Relaxed surfaces of SrNi2Ge2 (I4/mmm)

Miller indices refer to the conventional cell with roughly a = 4.1 Å, c = 10.2 Å. A slab's termination, or an adsorbate's site, needn't be the most stable one. Unless it was free, the lattice is the bulk crystal's, which may come from another functional.

A (103) slab (12 Ge, 12 Ni and 6 Sr atoms), relaxed in PBEsol:
30
Lattice="4.1294 0 0 -2.0647 8.0048 0 0 0 29.7864" pbc="T T F"
Ni 2.065 1.575 8.129
Sr 2.065 4.895 8.306
Ge 0 7.316 8.341
Ge 0 2.475 8.492
Ni 0 0.176 8.922
Ni 0 6.257 10.442
Ge 0 3.974 10.713
Sr 2.065 1.566 11.011
Ge 2.065 7.105 11.084
Ni 2.065 4.794 11.568
Ni 0 3.216 12.933
Ge 0 0.912 13.394
Sr 0 6.421 13.578
Ge 2.065 3.933 13.771
Ni 2.065 1.641 14.233
Ni 0 0.006 15.553
Ge 2.065 5.719 16.016
Sr 0 3.231 16.209
Ge 2.065 0.736 16.392
Ni 0 6.436 16.853
Ni 2.065 4.859 18.218
Ge 2.065 2.547 18.703
Sr 0 0.082 18.776
Ge 0 5.678 19.074
Ni 0 3.396 19.344
Ni 2.065 1.472 20.864
Ge 0 7.178 21.294
Ge 0 2.336 21.446
Sr 2.065 4.757 21.48
Ni 0 0.073 21.657

A (001) slab (6 Ge, 6 Ni and 3 Sr atoms), relaxed in PBEsol with the first 5 atoms held:
15
Lattice="4.1294 0 0 0 4.1294 0 0 0 29.1985" pbc="T T F"
Ge 2.065 2.065 12.771
Ni 2.065 0 13.893
Ni 0 2.065 13.893
Ge 0 0 15.015
Sr 2.065 2.065 16.428
Ge 0 0 7.822
Ni 2.065 0 8.84
Ni 0 2.065 8.84
Ge 2.065 2.065 9.93
Sr 0 0 11.375
Ge 0 0 17.825
Ni 2.065 0 18.957
Ni 0 2.065 18.957
Ge 2.065 2.065 20.13
Sr 0 0 21.362

A (105) slab (24 Ge, 24 Ni and 12 Sr atoms), relaxed in PBEsol:
60
Lattice="4.1294 0 0 0 23.003 0 0 0 26.3229" pbc="T T F"
Sr 0 0.094 7.719
Ge 2.065 2.384 8.241
Ge 0 13.715 8.264
Ni 2.065 4.653 8.587
Ni 0 15.938 8.561
Ni 0 3.147 8.948
Ge 2.065 16.751 9.026
Ge 0 5.467 9.131
Ni 2.065 14.384 9.14
Sr 0 19.126 9.411
Sr 2.065 7.88 9.496
Ge 2.065 21.511 9.531
Ni 2.065 0.762 10.012
Ge 0 10.228 10.135
Ni 0 12.572 10.221
Ge 0 1.509 10.722
Ni 0 22.127 10.667
Ni 2.065 10.955 10.863
Ge 2.065 13.21 11.159
Sr 2.065 3.945 11.365
Sr 0 15.601 11.457
Ge 0 6.387 11.628
Ge 2.065 18.055 11.647
Ni 2.065 20.418 11.604
Ni 0 8.655 11.909
Ni 2.065 7.009 12.647
Ge 2.065 9.39 12.641
Ge 0 20.843 12.636
Ni 0 18.49 12.687
Sr 2.065 0.404 13.024
Sr 0 11.862 13.299
Ni 2.065 16.779 13.636
Ge 0 2.876 13.682
Ni 0 5.257 13.676
Ge 2.065 14.426 13.687
Ni 2.065 3.611 14.414
Ge 2.065 5.879 14.695
Ni 0 14.85 14.719
Ge 0 17.214 14.676
Sr 2.065 19.668 14.866
Sr 0 8.321 14.958
Ge 0 22.058 15.164
Ni 0 1.311 15.46
Ge 2.065 10.757 15.601
Ni 2.065 13.142 15.656
Ni 2.065 22.697 16.102
Ge 2.065 2.038 16.188
Ni 0 11.503 16.311
Sr 0 4.386 16.827
Ge 0 13.758 16.791
Sr 2.065 16.143 16.912
Ge 2.065 6.799 17.192
Ni 0 20.885 17.183
Ge 0 18.518 17.297
Ni 2.065 9.119 17.375
Ni 0 7.613 17.736
Ni 2.065 19.331 17.762
Ge 0 9.882 18.082
Ge 2.065 21.554 18.058
Sr 2.065 12.172 18.604

A (102) slab (14 Ge, 14 Ni and 7 Sr atoms), relaxed in PBEsol:
35
Lattice="4.1294 0 0 0 13.0786 0 0 0 26.4229" pbc="T T F"
Ge 0 5.341 7.76
Sr 2.065 2.791 8.333
Ni 2.065 5.681 8.613
Ni 2.065 12.604 8.852
Ge 0 0.468 9.055
Ge 2.065 10.434 9.506
Sr 0 7.935 9.78
Ni 0 11.375 9.916
Ni 0 4.647 10.025
Ge 0 2.439 10.914
Ge 2.065 5.478 10.856
Ni 2.065 3.294 11.644
Sr 2.065 0.057 11.689
Ni 2.065 9.718 11.713
Ge 0 10.661 12.208
Ge 2.065 7.558 12.458
Ni 0 8.485 13.148
Sr 0 5.256 13.211
Ni 0 2.027 13.275
Ge 2.065 2.954 13.965
Ge 0 12.929 14.215
Ni 2.065 0.794 14.71
Sr 2.065 10.455 14.734
Ni 2.065 7.217 14.779
Ge 0 8.073 15.509
Ge 2.065 5.034 15.567
Ni 0 5.865 16.398
Ni 0 12.215 16.507
Sr 0 2.576 16.643
Ge 2.065 0.078 16.916
Ge 0 10.044 17.368
Ni 2.065 10.986 17.571
Ni 2.065 4.83 17.81
Sr 2.065 7.721 18.09
Ge 0 5.171 18.663
